Relaxed surfaces of IrNi6O8 (Fm-3m)

Miller indices refer to the conventional cell with roughly a = 8.4 Å. A slab's termination, or an adsorbate's site, needn't be the most stable one. Unless it was free, the lattice is the bulk crystal's, which may come from another functional.

A (100) slab (3 Ir, 18 Ni and 24 O atoms, net moment 3 μB), relaxed in r2SCAN with the first 23 atoms held:
45
Lattice="5.9127 0 0 0 5.9315 0 0 0 24.8786" pbc="T T F"
O 0.02 0 5.761
Ni 1.429 1.417 6.046
Ni 4.525 1.42 6.048
O 2.976 2.966 5.999
Ni 1.429 4.515 6.046
Ni 4.525 4.512 6.048
O 2.982 0 6.096
O 0.019 2.966 6.081
Ni 2.969 0 8.098
O 1.569 1.544 8.088
O 4.367 1.547 8.097
Ni 0.014 2.966 8.097
Ir 2.967 2.966 8.061
O 1.569 4.387 8.088
O 4.367 4.384 8.097
O 2.967 2.966 10.098
O 2.957 0 10.181
Ni 1.488 1.483 10.187
Ni 4.444 1.483 10.187
O 0.018 2.966 10.193
Ni 1.488 4.449 10.187
Ni 4.444 4.449 10.187
O 0.008 0 10.276
Ni 2.944 0 12.276
Ir 5.899 0 12.274
O 1.409 1.425 12.272
O 4.476 1.425 12.283
Ni 5.898 2.966 12.277
O 1.409 4.507 12.272
O 4.476 4.506 12.283
O 5.868 0 14.265
O 2.93 0 14.368
Ni 1.436 1.471 14.377
Ni 4.406 1.479 14.385
O 5.876 2.966 14.365
Ni 1.436 4.461 14.377
Ni 4.406 4.453 14.385
O 2.912 2.966 14.548
Ni 2.914 0 16.409
O 1.517 1.552 16.402
O 4.313 1.557 16.418
Ni 5.866 2.966 16.409
O 1.517 4.38 16.402
O 4.313 4.374 16.418
Ir 2.909 2.966 16.504

A (100) slab with H2O added as an adsorbate (2 H, 6 Ir, 36 Ni and 49 O atoms, net moment 6 μB), relaxed in r2SCAN with the first 46 atoms held:
93
Lattice="5.9127 5.9315 0 -5.9127 5.9315 0 0 0 24.8786" pbc="T T F"
O -5.893 5.932 5.761
O 0.02 5.932 5.761
Ni -1.387 1.42 6.048
O -2.936 2.966 5.999
Ni -4.484 4.515 6.046
Ni -1.387 4.512 6.048
Ni 1.429 4.515 6.046
Ni -4.484 7.348 6.046
Ni 1.429 7.348 6.046
Ni -1.387 7.352 6.048
O -2.936 8.897 5.999
Ni -1.387 10.443 6.048
O 0.019 2.966 6.081
O -2.931 5.932 6.096
O 2.982 5.932 6.096
O 0.019 8.897 6.081
Ir -2.946 2.966 8.061
Ni 0.014 2.966 8.097
O -4.344 4.387 8.088
O -1.545 4.384 8.097
O 1.569 4.387 8.088
O 4.367 4.384 8.097
Ni -2.944 5.932 8.098
Ni 2.969 5.932 8.098
O -4.344 7.476 8.088
O -1.545 7.479 8.097
O 1.569 7.476 8.088
O 4.367 7.479 8.097
Ir -2.946 8.897 8.061
Ni 0.014 8.897 8.097
O -2.946 2.966 10.098
O -2.946 8.897 10.098
Ni -1.469 1.483 10.187
O 0.018 2.966 10.193
Ni -4.425 4.449 10.187
Ni -1.469 4.449 10.187
Ni 1.488 4.449 10.187
O -2.955 5.932 10.181
O 2.957 5.932 10.181
Ni -4.425 7.414 10.187
Ni -1.469 7.414 10.187
Ni 1.488 7.414 10.187
O 0.018 8.897 10.193
Ni -1.469 10.38 10.187
O -5.904 5.932 10.276
O 0.008 5.932 10.276
O 1.399 1.408 12.256
Ni -0.035 2.965 12.271
O -1.445 4.496 12.278
O 1.398 4.523 12.256
O 4.491 4.518 12.291
Ni -2.966 5.913 12.275
Ir -0.011 5.934 12.277
Ni 2.947 5.95 12.275
Ir 5.901 5.929 12.277
O -1.422 7.344 12.291
O 1.424 7.371 12.283
O 4.467 7.367 12.278
Ni 0.007 8.897 12.281
O 1.424 10.423 12.283
O 5.869 5.906 14.264
O -0.044 5.956 14.265
Ni 1.434 1.472 14.358
O -0.034 2.965 14.354
Ni 4.393 4.44 14.396
Ni -1.502 4.455 14.379
Ni 1.434 4.458 14.358
O -2.976 5.937 14.366
O 2.937 5.925 14.366
Ni -1.52 7.422 14.396
Ni 1.442 7.41 14.383
Ni 4.411 7.407 14.379
O -0.046 8.897 14.371
Ni 1.442 10.384 14.383
O 2.881 2.965 14.536
O 2.925 8.897 14.553
O 1.518 1.535 16.379
Ni -0.031 2.966 16.395
O -1.586 4.38 16.42
O 1.519 4.396 16.379
Ni -3.009 5.924 16.394
Ni 2.905 5.938 16.394
O 1.528 7.486 16.416
O 4.328 7.484 16.419
Ni -0.028 8.896 16.404
O 1.526 10.307 16.416
Ir 2.899 2.965 16.522
O 4.32 4.361 16.46
O -1.594 7.5 16.461
Ir 2.932 8.897 16.511
O -2.727 8.896 18.673
H -2.139 8.128 18.759
H -2.14 9.665 18.759

A (100) slab with NH3 added as an adsorbate (3 H, 6 Ir, 1 N, 36 Ni and 48 O atoms, net moment 6 μB), relaxed in r2SCAN with the first 46 atoms held:
94
Lattice="5.9127 5.9315 0 -5.9127 5.9315 0 0 0 24.8786" pbc="T T F"
O -5.893 5.932 5.761
O 0.02 5.932 5.761
Ni -1.387 1.42 6.048
O -2.936 2.966 5.999
Ni -4.484 4.515 6.046
Ni -1.387 4.512 6.048
Ni 1.429 4.515 6.046
Ni -4.484 7.348 6.046
Ni 1.429 7.348 6.046
Ni -1.387 7.352 6.048
O -2.936 8.897 5.999
Ni -1.387 10.443 6.048
O 0.019 2.966 6.081
O -2.931 5.932 6.096
O 2.982 5.932 6.096
O 0.019 8.897 6.081
Ir -2.946 2.966 8.061
Ni 0.014 2.966 8.097
O -4.344 4.387 8.088
O -1.545 4.384 8.097
O 1.569 4.387 8.088
O 4.367 4.384 8.097
Ni -2.944 5.932 8.098
Ni 2.969 5.932 8.098
O -4.344 7.476 8.088
O -1.545 7.479 8.097
O 1.569 7.476 8.088
O 4.367 7.479 8.097
Ir -2.946 8.897 8.061
Ni 0.014 8.897 8.097
O -2.946 2.966 10.098
O -2.946 8.897 10.098
Ni -1.469 1.483 10.187
O 0.018 2.966 10.193
Ni -4.425 4.449 10.187
Ni -1.469 4.449 10.187
Ni 1.488 4.449 10.187
O -2.955 5.932 10.181
O 2.957 5.932 10.181
Ni -4.425 7.414 10.187
Ni -1.469 7.414 10.187
Ni 1.488 7.414 10.187
O 0.018 8.897 10.193
Ni -1.469 10.38 10.187
O -5.904 5.932 10.276
O 0.008 5.932 10.276
O 1.399 1.408 12.258
Ni -0.033 2.966 12.271
O -1.446 4.495 12.278
O 1.399 4.523 12.258
O 4.491 4.52 12.288
Ni -2.967 5.914 12.275
Ir -0.011 5.933 12.277
Ni 2.946 5.949 12.275
Ir 5.901 5.93 12.277
O -1.422 7.343 12.288
O 1.423 7.371 12.281
O 4.467 7.368 12.278
Ni 0.007 8.897 12.28
O 1.423 10.424 12.281
O -0.043 5.948 14.264
O 5.87 5.915 14.264
Ni 1.445 1.482 14.367
O -0.033 2.966 14.351
Ni 1.445 4.449 14.367
Ni 4.389 4.437 14.39
Ni -1.505 4.455 14.379
O -2.981 5.934 14.363
O 2.931 5.929 14.363
Ni -1.523 7.426 14.39
Ni 1.438 7.408 14.383
Ni 4.408 7.408 14.379
O -0.038 8.897 14.367
Ni 1.438 10.387 14.383
O 2.901 2.966 14.527
O 2.923 8.897 14.554
O 1.514 1.548 16.403
Ni -0.048 2.966 16.383
O -1.595 4.378 16.423
O 1.514 4.382 16.403
O 4.317 4.377 16.442
Ni -3.007 5.928 16.39
Ni 2.906 5.934 16.39
O -1.596 7.485 16.442
O 1.517 7.484 16.42
O 4.318 7.485 16.423
Ni -0.042 8.897 16.397
O 1.517 10.311 16.42
Ir 2.911 2.965 16.543
Ir 2.916 8.897 16.513
N -2.883 8.892 18.63
H 3.537 3.788 18.935
H -2.352 8.074 18.924
H 2.128 2.944 19.097

A (100) slab (6 Ir, 36 Ni and 48 O atoms, net moment 6 μB), relaxed in r2SCAN with the first 46 atoms held:
90
Lattice="5.9127 5.9315 0 -5.9127 5.9315 0 0 0 24.8786" pbc="T T F"
O -5.893 5.932 5.761
O 0.02 5.932 5.761
Ni -1.387 1.42 6.048
O -2.936 2.966 5.999
Ni -4.484 4.515 6.046
Ni -1.387 4.512 6.048
Ni 1.429 4.515 6.046
Ni -4.484 7.348 6.046
Ni 1.429 7.348 6.046
Ni -1.387 7.352 6.048
O -2.936 8.897 5.999
Ni -1.387 10.443 6.048
O 0.019 2.966 6.081
O -2.931 5.932 6.096
O 2.982 5.932 6.096
O 0.019 8.897 6.081
Ir -2.946 2.966 8.061
Ni 0.014 2.966 8.097
O -4.344 4.387 8.088
O -1.545 4.384 8.097
O 1.569 4.387 8.088
O 4.367 4.384 8.097
Ni -2.944 5.932 8.098
Ni 2.969 5.932 8.098
O -4.344 7.476 8.088
O -1.545 7.479 8.097
O 1.569 7.476 8.088
O 4.367 7.479 8.097
Ir -2.946 8.897 8.061
Ni 0.014 8.897 8.097
O -2.946 2.966 10.098
O -2.946 8.897 10.098
Ni -1.469 1.483 10.187
O 0.018 2.966 10.193
Ni -4.425 4.449 10.187
Ni -1.469 4.449 10.187
Ni 1.488 4.449 10.187
O -2.955 5.932 10.181
O 2.957 5.932 10.181
Ni -4.425 7.414 10.187
Ni -1.469 7.414 10.187
Ni 1.488 7.414 10.187
O 0.018 8.897 10.193
Ni -1.469 10.38 10.187
O -5.904 5.932 10.276
O 0.008 5.932 10.276
O 1.399 1.41 12.262
Ni -0.035 2.966 12.272
O -1.446 4.495 12.277
O 1.399 4.522 12.262
O 4.49 4.519 12.29
Ni -2.967 5.912 12.277
Ir -0.011 5.933 12.275
Ir 5.902 5.93 12.275
Ni 2.946 5.951 12.277
O -1.422 7.344 12.29
O 1.424 7.37 12.282
O 4.467 7.368 12.277
Ni 0.01 8.897 12.282
O 1.424 10.424 12.282
O -0.043 5.947 14.265
O 5.87 5.916 14.265
Ni 1.428 1.466 14.368
O -0.028 2.966 14.356
Ni -1.507 4.453 14.38
Ni 1.428 4.466 14.368
Ni 4.407 4.451 14.391
O -2.982 5.939 14.368
O 2.93 5.924 14.368
Ni -1.505 7.412 14.391
Ni 1.441 7.41 14.385
Ni 4.406 7.41 14.38
O -0.042 8.897 14.372
Ni 1.441 10.385 14.385
O 2.904 2.966 14.543
O 2.924 8.897 14.551
O 1.514 1.552 16.391
Ni -0.05 2.966 16.403
O -1.596 4.378 16.414
O 1.515 4.379 16.39
O 4.31 4.371 16.422
Ni -3 5.929 16.409
Ni 2.913 5.933 16.409
O -1.603 7.491 16.423
O 1.519 7.485 16.412
O 4.316 7.485 16.414
Ni -0.044 8.897 16.418
O 1.519 10.309 16.412
Ir 2.906 2.965 16.5
Ir 2.916 8.897 16.509
